Relaxed structures from a DFT study of an O vacancy holding one H in amorphous In-Ga-Zn oxide (In:Ga:Zn = 2:3:1)

They can include metastable forms and reference structures, such as a clean host or a free molecule. Learned potentials proposed many of the starting structures, and made any amorphous part.

A periodic cell (Ga36HIn24O101Zn12, charge +1), relaxed in r2SCAN:
174
Lattice="13.0351 0 0 0 13.0351 0 0 0 13.0351" pbc="T T T"
Ga 1.637 1.099 0.021
Ga 8.572 4.29 0.002
O 0.708 7.905 0.122
Ga 5.511 3.289 0.279
O 11.339 6.859 0.29
O 5.567 9.85 0.267
O 3.459 0.902 0.358
O 6.785 4.586 0.496
Ga 3.574 5.609 0.528
Ga 0.137 6.151 0.642
O 8.349 0.046 0.876
O 8.532 10.229 0.972
In 6.802 11.482 1.024
O 12.524 4.331 1.068
In 0.349 11.102 1.239
O 8.04 7.493 1.291
Ga 4.368 8.734 1.251
O 11.722 9.714 1.312
O 1.948 5.573 1.428
Zn 9.76 6.581 1.379
Ga 12.011 1.247 1.504
O 0.762 1.702 1.536
O 9.573 4.681 1.478
In 10.055 11.521 1.716
O 11.852 12.49 1.77
Ga 4.247 1.071 2.037
O 5.431 2.526 1.97
In 6.47 6.212 1.998
O 5.722 12.914 2.018
Zn 7.201 1.262 2.111
O 4.548 5.431 2.081
In 1.208 3.648 2.173
O 2.935 8.687 2.44
O 5.729 8.174 2.519
O 12.948 6.84 2.613
O 11.014 2.177 2.721
In 11.144 4.26 2.792
In 8.262 9.037 2.88
O 2.9 2.748 2.986
In 11.643 8.434 2.952
In 1.936 7.027 3.102
O 1.237 11.374 3.08
Zn 4.465 3.912 3.195
O 9.844 7.389 3.233
O 7.181 10.86 3.158
O 8.107 2.365 3.353
O 10.1 10.107 3.404
O 9.444 12.838 3.396
O 3.71 0.267 3.614
O 7.269 5.486 3.746
Ga 9.683 1.559 3.829
O 13.017 4.077 3.798
Zn 5.297 12.004 3.806
In 2.606 10.095 4.028
Ga 8.164 11.944 4.303
Ga 2.63 1.507 4.381
Zn 5.619 8.735 4.404
O 12.536 9.54 4.414
Zn 7.173 3.636 4.46
O 4.568 10.37 4.469
O 0.892 0.991 4.628
O 2.333 5.65 4.648
Ga 0.527 12.225 4.628
O 10.211 4.811 4.66
In 8.782 6.387 4.743
O 6.733 13.012 4.79
O 5.26 3.651 4.876
O 7.667 8.6 4.923
Ga 0.607 5.136 5.123
O 2.083 8.298 5.088
Ga 10.989 10.581 5.065
O 11.814 12.227 5.181
O 10.234 1.93 5.567
O 9.147 11.11 5.661
O 1.831 11.284 5.696
O 5.264 7.323 5.76
O 2.744 2.323 6.042
O 12.763 6.548 5.962
Ga 9.879 3.673 6.087
In 0.211 8.653 6.13
Zn 0.511 2.137 6.169
Ga 4.128 3.546 6.245
In 3.272 6.95 6.211
O 8.039 3.742 6.263
Ga 8.011 9.803 6.317
Ga 6.211 12.814 6.511
Zn 10.972 0.388 6.566
O 0.39 4.053 6.611
O 6.514 10.89 6.608
O 8.345 6.759 6.769
O 11.535 9.849 6.791
O 4.435 12.904 6.865
Ga 3.087 11.6 6.992
Ga 6.463 7.007 7.109
O 3.407 5.01 7.177
O 12.504 1.144 7.41
O 7.21 0.961 7.542
Ga 12.11 5.768 7.54
O 10.746 4.457 7.572
O 4.912 2.779 7.716
In 6.942 3.209 7.929
Ga 9.519 7.588 7.933
O 8.957 9.394 7.898
O 3.795 10.141 7.932
O 1.126 8.667 7.994
Zn 10.43 10.832 8.018
O 9.844 12.641 8.042
O 11.297 7.371 8.108
Ga 5.617 10.228 8.114
In 1.694 4.251 8.237
O 6.115 5.516 8.189
O 6.427 8.56 8.198
In 3.544 1.336 8.343
O 3.605 7.319 8.306
O 2.401 12.608 8.371
Ga 8.184 12.955 8.643
O 1.67 2.291 8.802
O 0.33 5.647 8.93
Ga 4.304 5.679 8.953
Ga 0.064 1.396 9.095
Ga 2.769 8.815 9.138
O 6.621 11.613 9.06
In 12.521 9.008 9.163
O 8.29 3.962 9.422
In 10.338 3.66 9.502
O 8.898 7.167 9.617
H 6.277 2.45 9.65
Zn 7.688 8.86 9.657
O 11.372 10.613 9.781
O 2.994 4.601 9.855
Ga 2.075 11.931 10.03
O 11.862 2.367 10.074
O 1.706 10.135 10.145
O 0.501 12.95 10.12
In 7.332 5.795 10.238
O 8.171 0.309 10.514
O 3.838 1.723 10.483
O 4.446 9.249 10.54
O 5.207 5.982 10.575
Ga 0.703 6.45 10.587
O 2.104 7.682 10.653
O 12.294 7.689 10.773
Ga 7.074 11.829 10.827
Zn 7.236 2.231 10.88
O 11.133 4.791 10.981
O 8.052 10.287 11.01
Ga 2.98 3.26 11.125
Zn 9.979 10.442 11.128
O 3.537 12.111 11.14
In 10.405 6.694 11.228
O 6.848 7.849 11.232
Ga 4.996 7.656 11.32
In 12.365 11.981 11.432
Ga 4.537 0.603 11.827
O 1.43 2.543 11.908
O 8.628 5.756 11.915
Ga 1.644 9.042 11.94
Ga 4.321 10.567 11.925
O 8.706 2.733 12.049
In 12.474 3.482 11.991
O 0.682 5.297 11.976
O 10.104 8.71 12.001
O 5.813 12.104 12.09
O 0.001 10.125 12.189
O 10.461 12.005 12.213
O 5.927 1.824 12.299
In 9.55 0.87 12.395
O 3.898 4.021 12.642
In 8.023 8.726 12.65
O 11.447 1.726 12.834
Ga 11.966 8.629 12.79
O 0.888 12.509 12.809
O 4.306 7.243 13.029
O 2.975 9.815 12.974

A periodic cell (Ga36HIn24O101Zn12, charge +1), relaxed in HSE06:
174
Lattice="13.0351 0 0 0 13.0351 0 0 0 13.0351" pbc="T T T"
Ga 1.625 1.102 0.021
Ga 8.574 4.282 0.016
O 0.695 7.888 0.064
Ga 5.508 3.307 0.292
O 11.329 6.868 0.288
O 5.537 9.884 0.303
O 3.446 0.896 0.358
O 6.795 4.586 0.513
Ga 3.574 5.612 0.523
Ga 0.131 6.157 0.633
O 8.391 0.036 0.892
O 8.542 10.251 0.966
In 6.8 11.477 1.026
O 12.521 4.345 1.07
Ga 4.332 8.735 1.241
O 8.04 7.525 1.319
O 11.754 9.706 1.311
In 0.303 11.134 1.251
O 1.951 5.577 1.422
Zn 9.754 6.586 1.393
Ga 11.996 1.272 1.498
O 0.746 1.723 1.525
O 9.584 4.688 1.482
O 11.8 12.514 1.735
In 9.998 11.582 1.769
Ga 4.263 1.054 2.014
O 5.417 2.519 1.966
O 4.567 5.401 2.05
In 6.463 6.224 2.002
O 5.745 12.914 2.021
Zn 7.211 1.26 2.126
In 1.193 3.665 2.168
O 2.902 8.688 2.439
O 5.672 8.141 2.5
O 12.96 6.869 2.587
O 11.009 2.182 2.739
In 11.14 4.254 2.795
In 11.66 8.446 2.941
In 8.309 9.057 2.888
O 2.867 2.775 2.987
In 1.928 7.029 3.093
O 1.2 11.353 3.094
Zn 4.448 3.903 3.191
O 9.867 7.41 3.243
O 7.215 10.859 3.151
O 8.102 2.37 3.37
O 10.121 10.132 3.394
O 9.426 12.855 3.448
O 3.703 0.282 3.584
O 7.282 5.502 3.733
O 13.011 4.12 3.783
Zn 5.285 12.019 3.813
Ga 9.677 1.577 3.852
In 2.597 10.092 4.024
Ga 8.156 11.932 4.333
Ga 2.62 1.515 4.353
Zn 5.618 8.73 4.372
O 12.514 9.508 4.438
O 4.56 10.366 4.415
Zn 7.167 3.656 4.472
O 0.9 0.981 4.644
O 2.329 5.675 4.637
O 10.193 4.809 4.656
In 8.788 6.396 4.723
Ga 0.535 12.222 4.65
O 6.725 12.986 4.817
O 5.251 3.68 4.872
O 7.67 8.601 4.9
Ga 0.624 5.13 5.129
O 2.092 8.306 5.103
Ga 10.998 10.565 5.083
O 11.826 12.203 5.209
O 10.231 1.939 5.581
O 9.148 11.07 5.661
O 1.853 11.289 5.694
O 5.262 7.335 5.761
O 2.756 2.321 6.014
O 12.785 6.539 5.97
Ga 9.868 3.678 6.089
In 0.225 8.635 6.127
Zn 0.573 2.12 6.219
Ga 4.131 3.54 6.244
In 3.285 6.943 6.196
O 8.034 3.724 6.279
Ga 7.999 9.779 6.319
Ga 6.208 12.798 6.537
Zn 10.99 0.401 6.576
O 0.417 4.056 6.616
O 6.51 10.871 6.618
O 8.329 6.756 6.741
O 11.543 9.821 6.812
O 4.435 12.896 6.871
Ga 3.092 11.599 7.005
Ga 6.455 6.999 7.105
O 3.407 5.007 7.165
O 12.526 1.134 7.43
Ga 12.124 5.74 7.529
O 7.196 0.95 7.564
O 10.763 4.434 7.565
O 4.921 2.76 7.699
In 6.942 3.207 7.941
Ga 9.487 7.557 7.929
O 8.951 9.363 7.887
O 3.793 10.135 7.934
O 1.082 8.689 8.009
Zn 10.41 10.825 8.009
O 9.827 12.632 8.026
O 11.263 7.325 8.077
Ga 5.612 10.208 8.125
In 1.712 4.266 8.246
O 6.107 5.512 8.178
O 6.427 8.545 8.205
O 3.578 7.314 8.291
In 3.561 1.339 8.351
O 2.433 12.614 8.387
Ga 8.183 12.952 8.65
O 1.684 2.296 8.766
O 0.333 5.639 8.929
Ga 4.313 5.694 8.951
Ga 0.086 1.399 9.109
Ga 2.727 8.806 9.12
In 12.414 8.942 9.093
O 6.624 11.595 9.06
O 8.316 3.967 9.409
In 10.358 3.668 9.494
O 8.891 7.146 9.62
H 6.266 2.536 9.668
Zn 7.68 8.839 9.676
O 3.028 4.586 9.845
O 11.366 10.58 9.759
Ga 2.112 11.933 10.039
O 11.884 2.386 10.067
O 0.534 12.952 10.129
In 7.348 5.777 10.245
O 1.774 10.146 10.169
O 8.151 0.309 10.508
O 3.844 1.714 10.482
O 5.241 6.01 10.555
Ga 0.681 6.461 10.587
O 2.08 7.684 10.629
O 4.496 9.255 10.561
O 12.259 7.671 10.737
Ga 7.072 11.818 10.823
Zn 7.224 2.21 10.899
O 11.12 4.783 10.986
O 8.056 10.284 11.009
Ga 2.997 3.254 11.126
Zn 9.982 10.455 11.128
O 3.554 12.112 11.17
In 10.401 6.681 11.251
Ga 5.03 7.666 11.336
O 6.879 7.844 11.278
In 12.391 11.944 11.39
Ga 4.541 0.601 11.838
O 1.438 2.544 11.902
O 8.632 5.737 11.918
Ga 1.642 9.05 11.914
Ga 4.32 10.556 11.937
In 12.477 3.491 11.988
O 0.662 5.295 11.964
O 10.112 8.713 11.997
O 8.688 2.716 12.08
O 5.838 12.116 12.098
O 10.486 12.061 12.113
O 0.001 10.123 12.178
O 5.904 1.838 12.309
In 9.567 0.877 12.395
O 3.906 4.032 12.63
In 8.06 8.735 12.664
O 11.424 1.782 12.85
Ga 11.97 8.632 12.785
O 0.855 12.519 12.825
O 4.298 7.242 13.019
O 2.974 9.787 12.967
